Relaxed structures: P21/c XeF4(100) on P63mc CdS(10-10)

3 cells of XeF4(100) on 4 of CdS(10-10), with [001] along [0001]; the film is strained by +0.0% and −2.0% in the plane and +0.7% along its normal. The learned potential PET-MAD placed the film on the substrate, for up to three pairs of terminations. DFT then relaxed up to 6 Å on each side of the interface, with the rest of the substrate held and the rest of the film rigid, and the same atoms of each slab alone.

The interface (48 Cd, 120 F, 48 S and 30 Xe atoms), relaxed in r2SCAN+rVV10:
246
Lattice="0 6.7608 0 -16.597 0 0 0 0 56" pbc="T T F"
S -14.522 4.019 7.511
S -10.373 4.019 7.511
S -6.224 4.019 7.511
S -2.075 4.019 7.511
Cd -14.519 6.305 8.263
Cd -10.37 6.305 8.263
Cd -6.221 6.305 8.263
Cd -2.071 6.305 8.263
Cd -12.447 3.365 8.752
Cd -8.298 3.365 8.752
Cd -4.149 3.365 8.752
Cd 0 3.365 8.752
S -16.595 0.775 8.9
S -12.446 0.775 8.9
S -8.297 0.775 8.9
S -4.147 0.775 8.9
S -12.448 4.176 11.217
S -8.298 4.176 11.217
S -4.149 4.176 11.217
S 0 4.176 11.217
Cd -12.448 6.713 11.319
Cd -8.298 6.713 11.319
Cd -4.149 6.713 11.319
Cd 0 6.713 11.319
S -14.522 0.842 12.443
S -10.373 0.842 12.443
S -6.224 0.842 12.443
S -2.075 0.842 12.443
Cd -14.522 3.383 12.443
Cd -10.373 3.383 12.443
Cd -6.224 3.383 12.443
Cd -2.075 3.383 12.443
Cd -14.522 0.003 14.839
Cd -10.373 0.003 14.839
Cd -6.224 0.003 14.839
Cd -2.075 0.003 14.839
S -14.522 4.223 14.839
S -10.373 4.223 14.839
S -6.224 4.223 14.839
S -2.075 4.223 14.839
S -12.448 0.842 16.037
S -8.299 0.842 16.037
S -4.149 0.842 16.037
S 0 0.842 16.037
Cd -12.448 3.383 16.037
Cd -8.299 3.383 16.037
Cd -4.149 3.383 16.037
Cd 0 3.383 16.037
Cd -12.448 0.003 18.432
Cd -8.299 0.003 18.432
Cd -4.149 0.003 18.432
Cd 0 0.003 18.432
S -12.448 4.223 18.432
S -8.299 4.223 18.432
S -4.149 4.223 18.432
S 0 4.223 18.432
S -14.522 0.842 19.63
S -10.373 0.842 19.63
S -6.224 0.842 19.63
S -2.075 0.842 19.63
Cd -14.522 3.383 19.63
Cd -10.373 3.383 19.63
Cd -6.224 3.383 19.63
Cd -2.075 3.383 19.63
Cd -14.522 0.003 22.026
Cd -10.373 0.003 22.026
Cd -6.224 0.003 22.026
Cd -2.075 0.003 22.026
S -14.522 4.223 22.026
S -10.373 4.223 22.026
S -6.224 4.223 22.026
S -2.075 4.223 22.026
S -8.297 0.846 23.199
S 0.001 0.828 23.212
Cd -12.449 3.346 23.19
Cd -8.289 3.382 23.197
Cd -4.151 3.376 23.221
Cd -0.006 3.354 23.15
S -12.449 0.807 23.283
S -4.149 0.827 23.26
S -0.014 4.227 25.512
Cd -8.479 0.013 25.588
S -12.49 4.246 25.581
S -8.32 4.242 25.571
S -4.168 4.196 25.62
Cd -16.403 6.746 25.603
Cd -4.167 6.695 25.657
Cd -12.437 0.056 25.791
Cd -14.55 3.106 26.401
Cd -10.412 3.109 26.362
S -2.017 0.902 26.639
S -6.288 0.917 26.669
Cd -2.046 3.467 26.816
Cd -6.28 3.483 26.874
S -14.531 0.751 27.025
S -10.354 0.766 27.003
F -6.463 5.323 28.214
F -1.982 5.296 28.166
F -15.742 3.919 28.402
F -10.256 4.011 28.519
F -4.405 3.257 28.55
F -12.333 5.922 28.764
F -7.115 2.498 28.869
F -1.589 2.499 28.927
Xe -6.814 0.424 29.237
Xe -1.647 0.391 29.217
F -12.569 2.323 29.301
F -4.174 5.773 29.902
F -9.6 6.079 30.144
Xe -12.653 0.52 30.174
F -15.314 5.905 30.169
F -15.348 1.999 30.353
Xe -4.054 3.881 30.445
Xe -15.303 3.953 30.362
Xe -9.633 4.136 30.419
F -1.462 5.586 30.516
F -9.823 2.202 30.608
F -6.904 5.649 30.569
F -4.046 1.995 30.925
F -7.193 1.318 30.984
F -1.36 1.262 30.987
F -12.744 5.672 31.272
F -13.093 1.433 31.84
F -14.753 4.051 32.221
F -8.97 4.333 32.228
F -3.585 4.369 32.252
F -16.163 0.036 32.71
F -5.126 0.045 32.72
F -10.645 0.058 32.698
F -6.162 3.422 32.696
F -0.684 3.411 32.67
F -11.629 3.492 32.718
F -15.208 2.148 34.214
F -9.675 2.148 34.214
F -4.143 2.148 34.214
F -12.65 5.524 34.208
F -7.118 5.524 34.208
F -1.585 5.524 34.208
Xe -15.313 0.191 34.448
Xe -9.78 0.191 34.448
Xe -4.248 0.191 34.448
Xe -12.549 3.566 34.448
Xe -7.017 3.566 34.448
Xe -1.484 3.566 34.448
F -12.454 1.609 34.696
F -6.921 1.609 34.696
F -1.389 1.609 34.696
F -15.408 4.995 34.686
F -9.876 4.995 34.686
F -4.343 4.995 34.686
F -14.388 0.328 36.187
F -8.856 0.328 36.187
F -3.324 0.328 36.187
F -13.484 3.735 36.174
F -7.951 3.735 36.174
F -2.419 3.735 36.174
F -16.246 2.693 36.765
F -10.714 2.693 36.765
F -5.182 2.693 36.765
F -11.614 6.056 36.766
F -6.082 6.056 36.766
F -0.55 6.056 36.766
F -12.65 1.401 38.257
F -7.118 1.401 38.257
F -1.585 1.401 38.257
F -15.208 4.786 38.264
F -9.675 4.786 38.264
F -4.143 4.786 38.264
Xe -15.313 2.829 38.497
Xe -9.78 2.829 38.497
Xe -4.248 2.829 38.497
Xe -12.549 6.204 38.498
Xe -7.017 6.204 38.498
Xe -1.484 6.204 38.498
F -15.408 0.872 38.736
F -9.876 0.872 38.736
F -4.343 0.872 38.736
F -12.454 4.247 38.746
F -6.921 4.247 38.746
F -1.389 4.247 38.746
F -14.388 2.966 40.237
F -8.856 2.966 40.237
F -3.324 2.966 40.237
F -13.484 6.373 40.224
F -7.951 6.373 40.224
F -2.419 6.373 40.224
F -11.614 1.934 40.816
F -6.082 1.934 40.816
F -0.55 1.934 40.816
F -16.246 5.331 40.815
F -10.714 5.331 40.815
F -5.182 5.331 40.815
F -15.208 0.663 42.313
F -9.675 0.663 42.313
F -4.143 0.663 42.313
F -12.65 4.039 42.307
F -7.118 4.039 42.307
F -1.585 4.039 42.307
Xe -12.549 2.082 42.547
Xe -7.017 2.082 42.547
Xe -1.484 2.082 42.547
Xe -15.313 5.467 42.547
Xe -9.78 5.467 42.547
Xe -4.248 5.467 42.547
F -12.454 0.124 42.796
F -6.921 0.124 42.796
F -1.389 0.124 42.796
F -15.408 3.51 42.786
F -9.876 3.51 42.786
F -4.343 3.51 42.786
F -13.425 2.235 44.312
F -7.892 2.235 44.312
F -2.36 2.235 44.312
F -14.431 5.602 44.312
F -8.899 5.602 44.312
F -3.366 5.602 44.312
F -11.788 4.712 44.818
F -6.255 4.712 44.818
F -0.723 4.712 44.818
F -16.079 1.408 44.85
F -10.547 1.408 44.85
F -5.014 1.408 44.85
F -12.543 0.167 46.411
F -7.01 0.167 46.411
F -1.478 0.167 46.411
F -15.246 3.554 46.475
F -9.714 3.554 46.475
F -4.181 3.554 46.475
Xe -12.495 4.958 46.644
Xe -6.962 4.958 46.644
Xe -1.43 4.958 46.644
Xe -15.296 1.577 46.657
Xe -9.764 1.577 46.657
Xe -4.232 1.577 46.657
F -12.456 2.994 46.938
F -6.924 2.994 46.938
F -1.391 2.994 46.938
F -15.333 6.366 46.91
F -9.801 6.366 46.91
F -4.269 6.366 46.91
F -14.545 1.749 48.457
F -9.013 1.749 48.457
F -3.48 1.749 48.457
F -13.119 5.209 48.481
F -7.586 5.209 48.481
F -2.054 5.209 48.481

The strained slab of P21/c XeF4(100) alone (120 F and 30 Xe atoms), relaxed in r2SCAN+rVV10:
150
Lattice="0 6.7608 0 -16.597 0 0 0 0 33.6" pbc="T T F"
F -11.787 0.859 6.878
F -6.255 0.852 6.884
F -0.72 0.855 6.878
F -16.148 4.243 6.87
F -10.617 4.237 6.863
F -5.088 4.234 6.877
F -12.645 2.934 8.425
F -7.107 2.936 8.44
F -1.582 2.938 8.431
F -15.3 6.316 8.427
F -9.772 6.307 8.42
F -4.239 6.315 8.428
Xe -12.591 0.98 8.641
Xe -7.061 0.977 8.646
Xe -1.526 0.981 8.64
Xe -15.345 4.36 8.633
Xe -9.816 4.352 8.628
Xe -4.282 4.359 8.637
F -15.394 2.394 8.769
F -9.869 2.385 8.773
F -4.334 2.392 8.769
F -12.541 5.774 8.784
F -7.011 5.776 8.787
F -1.478 5.777 8.781
F -13.437 1.108 10.413
F -7.91 1.108 10.417
F -2.371 1.118 10.412
F -14.497 4.484 10.403
F -8.969 4.477 10.399
F -3.437 4.492 10.411
F -16.24 0.141 11.011
F -10.704 0.139 11.007
F -5.177 0.135 11.009
F -11.686 3.522 11.014
F -6.152 3.529 11.015
F -0.619 3.517 11.014
F -15.244 2.246 12.516
F -9.711 2.246 12.516
F -4.179 2.246 12.516
F -12.686 5.621 12.51
F -7.154 5.621 12.51
F -1.621 5.621 12.51
Xe -15.349 0.289 12.75
Xe -9.816 0.289 12.75
Xe -4.284 0.289 12.75
Xe -12.585 3.664 12.75
Xe -7.053 3.664 12.75
Xe -1.52 3.664 12.75
F -12.49 1.706 12.998
F -6.957 1.706 12.998
F -1.425 1.706 12.998
F -15.444 5.093 12.989
F -9.912 5.093 12.989
F -4.379 5.093 12.989
F -14.424 0.426 14.489
F -8.892 0.426 14.489
F -3.36 0.426 14.489
F -13.52 3.832 14.476
F -7.987 3.832 14.476
F -2.455 3.832 14.476
F -16.282 2.791 15.067
F -10.75 2.791 15.067
F -5.218 2.791 15.067
F -11.65 6.154 15.068
F -6.118 6.154 15.068
F -0.586 6.154 15.068
F -12.686 1.498 16.559
F -7.154 1.498 16.559
F -1.621 1.498 16.559
F -15.244 4.884 16.566
F -9.711 4.884 16.566
F -4.179 4.884 16.566
Xe -15.349 2.927 16.8
Xe -9.816 2.927 16.8
Xe -4.284 2.927 16.8
Xe -12.585 6.302 16.8
Xe -7.053 6.302 16.8
Xe -1.52 6.302 16.8
F -15.444 0.97 17.038
F -9.912 0.97 17.038
F -4.379 0.97 17.038
F -12.49 4.345 17.048
F -6.957 4.345 17.048
F -1.425 4.345 17.048
F -14.424 3.064 18.539
F -8.892 3.064 18.539
F -3.36 3.064 18.539
F -13.52 6.47 18.526
F -7.987 6.47 18.526
F -2.455 6.47 18.526
F -11.65 2.031 19.118
F -6.118 2.031 19.118
F -0.586 2.031 19.118
F -16.282 5.429 19.117
F -10.75 5.429 19.117
F -5.218 5.429 19.117
F -15.244 0.761 20.616
F -9.711 0.761 20.616
F -4.179 0.761 20.616
F -12.686 4.136 20.609
F -7.154 4.136 20.609
F -1.621 4.136 20.609
Xe -12.585 2.179 20.85
Xe -7.053 2.179 20.85
Xe -1.52 2.179 20.85
Xe -15.349 5.565 20.849
Xe -9.816 5.565 20.849
Xe -4.284 5.565 20.849
F -12.49 0.222 21.098
F -6.957 0.222 21.098
F -1.425 0.222 21.098
F -15.444 3.608 21.088
F -9.912 3.608 21.088
F -4.379 3.608 21.088
F -13.461 2.333 22.614
F -7.928 2.333 22.614
F -2.396 2.333 22.614
F -14.467 5.7 22.614
F -8.935 5.7 22.614
F -3.402 5.7 22.614
F -11.824 4.81 23.12
F -6.291 4.81 23.12
F -0.759 4.81 23.12
F -16.115 1.506 23.153
F -10.583 1.506 23.153
F -5.05 1.506 23.153
F -12.579 0.265 24.713
F -7.046 0.265 24.713
F -1.514 0.265 24.713
F -15.282 3.651 24.777
F -9.75 3.651 24.777
F -4.217 3.651 24.777
Xe -12.531 5.055 24.946
Xe -6.998 5.055 24.946
Xe -1.466 5.055 24.946
Xe -15.332 1.674 24.959
Xe -9.8 1.674 24.959
Xe -4.268 1.674 24.959
F -12.492 3.091 25.24
F -6.96 3.091 25.24
F -1.427 3.091 25.24
F -15.369 6.463 25.212
F -9.837 6.463 25.212
F -4.305 6.463 25.212
F -14.581 1.846 26.759
F -9.049 1.846 26.759
F -3.516 1.846 26.759
F -13.155 5.307 26.783
F -7.622 5.307 26.783
F -2.09 5.307 26.783
